Relaxed crystal structures

Sc2AsTe (P63/mmc), relaxed in r2SCAN+rVV10:
{"group": "P6_3/mmc", "cell": {"a": 3.96, "c": 13.297}, "sites": [["Sc", "4f", "1/3", "2/3", 0.6077], ["As", "2a", 0, 0, 0], ["Te", "2c", "1/3", "2/3", 0.25]]}

Y2AsTe (R-3m), relaxed in r2SCAN+rVV10:
{"group": "R-3m", "cell": {"a": 4.182, "c": 21.114}, "sites": [["Y", "6c", 0, 0, 0.2607], ["As", "3a", 0, 0, 0], ["Te", "3b", 0, 0, 0.5]]}

Sn2AsTe (R-3m), relaxed in r2SCAN+rVV10:
{"group": "R-3m", "cell": {"a": 4.208, "c": 21.203}, "sites": [["Sn", "6c", 0, 0, 0.2596], ["As", "3a", 0, 0, 0], ["Te", "3b", 0, 0, 0.5]]}

Bi2SbTe (R-3m), relaxed in r2SCAN+rVV10:
{"group": "R-3m", "cell": {"a": 4.467, "c": 22.453}, "sites": [["Bi", "6c", 0, 0, 0.2535], ["Sb", "3a", 0, 0, 0], ["Te", "3b", 0, 0, 0.5]]}

Lu2AsTe (R-3m), relaxed in r2SCAN+rVV10:
{"group": "R-3m", "cell": {"a": 4.08, "c": 20.575}, "sites": [["Lu", "6c", 0, 0, 0.2615], ["As", "3a", 0, 0, 0], ["Te", "3b", 0, 0, 0.5]]}

GeSb2Te (R3m), relaxed in r2SCAN+rVV10:
{"group": "R3m", "cell": {"a": 4.189, "c": 23.511}, "sites": [["Te", "3a", 0, 0, 0], ["Ge", "3a", 0, 0, 0.7259], ["Sb", "3a", 0, 0, 0.4798], ["Sb", "3a", 0, 0, 0.2134]]}

Lu2AsTe (P63/mmc), relaxed in r2SCAN+rVV10:
{"group": "P6_3/mmc", "cell": {"a": 4.071, "c": 13.768}, "sites": [["Lu", "4f", "1/3", "2/3", 0.6078], ["As", "2a", 0, 0, 0], ["Te", "2c", "1/3", "2/3", 0.25]]}
